Relaxed surfaces of BiSb3Te6 (R3m)

Miller indices refer to the conventional cell with roughly a = 4.4 Å, c = 61.7 Å. A slab's termination, or an adsorbate's site, needn't be the most stable one. Unless it was free, the lattice is the bulk crystal's, which may come from another functional.

A (0001) slab (1 Bi, 3 Sb and 6 Te atoms), relaxed in r2SCAN+rVV10 with the first 4 atoms held:
10
Lattice="4.3104 0 0 -2.1552 3.7329 0 0 0 32.2181" pbc="T T F"
Sb 0 0 12.845
Te 0 2.489 14.531
Te 2.155 1.244 17.505
Sb 0 0 19.181
Te 0 0 7.239
Sb 0 2.489 8.914
Te 2.155 1.244 10.885
Te 0 2.489 21.142
Bi 2.155 1.244 23.228
Te 0 0 24.977

A (0001) slab (1 Bi, 3 Sb and 6 Te atoms), relaxed in r2SCAN+rVV10 with the first 4 atoms held:
10
Lattice="4.3104 0 0 -2.1552 3.7329 0 0 0 32.2419" pbc="T T F"
Bi 0 0 12.954
Te 0 2.489 14.714
Te 2.155 1.244 17.711
Sb 0 0 19.395
Te 0 0 7.242
Sb 0 2.489 8.91
Te 2.155 1.244 10.879
Te 0 2.489 21.355
Sb 2.155 1.244 23.325
Te 0 0 25

A (0001) slab (2 Bi, 6 Sb and 12 Te atoms), relaxed in r2SCAN+rVV10 with the first 10 atoms held:
20
Lattice="4.3104 0 0 -2.1552 3.7329 0 0 0 52.9739" pbc="T T F"
Te 2.155 1.244 17.505
Sb 0 0 19.181
Te 0 2.489 21.149
Bi 2.155 1.244 23.228
Te 0 0 24.988
Te 0 2.489 27.986
Sb 2.155 1.244 29.669
Te 0 0 31.637
Sb 0 2.489 33.6
Te 2.155 1.244 35.286
Te 0 0 7.229
Sb 0 2.489 8.903
Te 2.155 1.244 10.875
Sb 0 0 12.833
Te 0 2.489 14.527
Te 0 0 38.263
Sb 0 2.489 39.948
Te 2.155 1.244 41.908
Bi 0 0 43.994
Te 0 2.489 45.743

A (0001) slab (2 Bi, 6 Sb and 12 Te atoms), relaxed in r2SCAN+rVV10 with the first 10 atoms held:
20
Lattice="4.3104 0 0 -2.1552 3.7329 0 0 0 52.9977" pbc="T T F"
Te 2.155 1.244 17.711
Sb 0 0 19.395
Te 0 2.489 21.362
Sb 2.155 1.244 23.326
Te 0 0 25.012
Te 0 2.489 27.986
Sb 2.155 1.244 29.662
Te 0 0 31.63
Bi 0 2.489 33.709
Te 2.155 1.244 35.469
Te 0 0 7.233
Sb 0 2.489 8.9
Te 2.155 1.244 10.871
Bi 0 0 12.944
Te 0 2.489 14.71
Te 0 0 38.467
Sb 0 2.489 40.16
Te 2.155 1.244 42.118
Sb 0 0 44.09
Te 0 2.489 45.764
